Relaxed structures: NaAg2PS4

One point defect at a time was put into NaAg2PS4: Ag-on-Na antisite; Ag-on-P antisite; Ag vacancy. The perfect cell has 32 atoms. Its lattice was held, and the atoms relaxed.

NaAg2PS4 (I-42m), relaxed in r2SCAN:
{"group": "I-42m", "cell": {"a": 6.129, "c": 9.565}, "sites": [["Ag", "4d", 0, 0.5, 0.25], ["Na", "2a", 0, 0, 0], ["P", "2b", 0, 0, 0.5], ["S", "8i", 0.1969, 0.1969, 0.3802]]}

A neutral Ag-on-Na antisite in NaAg2PS4 (I-42m), 32-atom cell, relaxed in r2SCAN:
{"group": "I-4m2", "cell": {"a": 8.667, "c": 19.13}, "sites": [["Ag", "2a", 0, 0, 0], ["Ag", "16j", 0.2438, 0.248, 0.8752], ["Na", "2b", 0, 0, 0.5], ["Na", "2c", 0, 0.5, 0.25], ["Na", "2d", 0, 0.5, 0.75], ["P", "4e", 0, 0, 0.2519], ["P", "4f", 0, 0.5, 0.0038], ["S", "8i", 0, 0.1967, 0.192], ["S", "8i", 0, 0.1973, 0.6882], ["S", "8i", 0, 0.298, 0.9449], ["S", "8i", 0, 0.3029, 0.4372]]}

A neutral Ag-on-Na antisite in NaAg2PS4 (I-42m), 32-atom cell, relaxed in PBEsol:
{"group": "I-4m2", "cell": {"a": 8.585, "c": 18.826}, "sites": [["Ag", "2a", 0, 0, 0], ["Ag", "16j", 0.2434, 0.2491, 0.8753], ["Na", "2b", 0, 0, 0.5], ["Na", "2c", 0, 0.5, 0.25], ["Na", "2d", 0, 0.5, 0.75], ["P", "4e", 0, 0, 0.2516], ["P", "4f", 0, 0.5, 0.0042], ["S", "8i", 0, 0.1986, 0.1904], ["S", "8i", 0, 0.1995, 0.687], ["S", "8i", 0, 0.293, 0.9449], ["S", "8i", 0, 0.3009, 0.4355]]}

A neutral Ag-on-P antisite in NaAg2PS4 (I-42m), 32-atom cell, relaxed in r2SCAN:
{"group": "I-4m2", "cell": {"a": 8.667, "c": 19.13}, "sites": [["Ag", "2a", 0, 0, 0], ["Ag", "16j", 0.2346, 0.2554, 0.8791], ["Na", "4e", 0, 0, 0.2467], ["Na", "4f", 0, 0.5, 0.0368], ["P", "2b", 0, 0, 0.5], ["P", "2c", 0, 0.5, 0.25], ["P", "2d", 0, 0.5, 0.75], ["S", "8i", 0, 0.1894, 0.4356], ["S", "8i", 0, 0.2503, 0.9494], ["S", "8i", 0, 0.2998, 0.6931], ["S", "8i", 0, 0.3058, 0.1867]]}

A neutral Ag-on-P antisite in NaAg2PS4 (I-42m), 32-atom cell, relaxed in PBEsol:
{"group": "I-4m2", "cell": {"a": 8.585, "c": 18.826}, "sites": [["Ag", "2a", 0, 0, 0], ["Ag", "16j", 0.2431, 0.255, 0.6257], ["Na", "4e", 0, 0, 0.2292], ["Na", "4f", 0, 0.5, 0.016], ["P", "2b", 0, 0, 0.5], ["P", "2c", 0, 0.5, 0.25], ["P", "2d", 0, 0.5, 0.75], ["S", "8i", 0, 0.1947, 0.436], ["S", "8i", 0, 0.2362, 0.9361], ["S", "8i", 0, 0.294, 0.6942], ["S", "8i", 0, 0.3063, 0.1849]]}

A neutral Ag vacancy in NaAg2PS4 (I-42m), 32-atom cell, relaxed in r2SCAN:
{"group": "I-4", "cell": {"a": 8.667, "c": 19.13}, "sites": [["Ag", "2a", 0, 0, 0], ["Ag", "2c", 0, 0.5, 0.25], ["Ag", "2d", 0, 0.5, 0.75], ["Ag", "4e", 0, 0, 0.2448], ["Ag", "4f", 0, 0.5, 0.011], ["Na", "8g", 0.2206, 0.2291, 0.6047], ["P", "8g", 0.2452, 0.7537, 0.1215], ["S", "8g", 0.0422, 0.7472, 0.1778], ["S", "8g", 0.0428, 0.2519, 0.934], ["S", "8g", 0.063, 0.7519, 0.686], ["S", "8g", 0.074, 0.2357, 0.4471]]}

A neutral Ag vacancy in NaAg2PS4 (I-42m), 32-atom cell, relaxed in PBEsol:
{"group": "I-4", "cell": {"a": 8.585, "c": 18.826}, "sites": [["Ag", "2a", 0, 0, 0], ["Ag", "2c", 0, 0.5, 0.25], ["Ag", "2d", 0, 0.5, 0.75], ["Ag", "4e", 0, 0, 0.247], ["Ag", "4f", 0, 0.5, 0.008], ["Na", "8g", 0.2279, 0.7719, 0.3911], ["P", "8g", 0.2446, 0.7534, 0.1218], ["S", "8g", 0.0404, 0.2509, 0.9348], ["S", "8g", 0.0412, 0.7484, 0.1809], ["S", "8g", 0.0604, 0.7511, 0.6871], ["S", "8g", 0.0721, 0.2371, 0.4482]]}
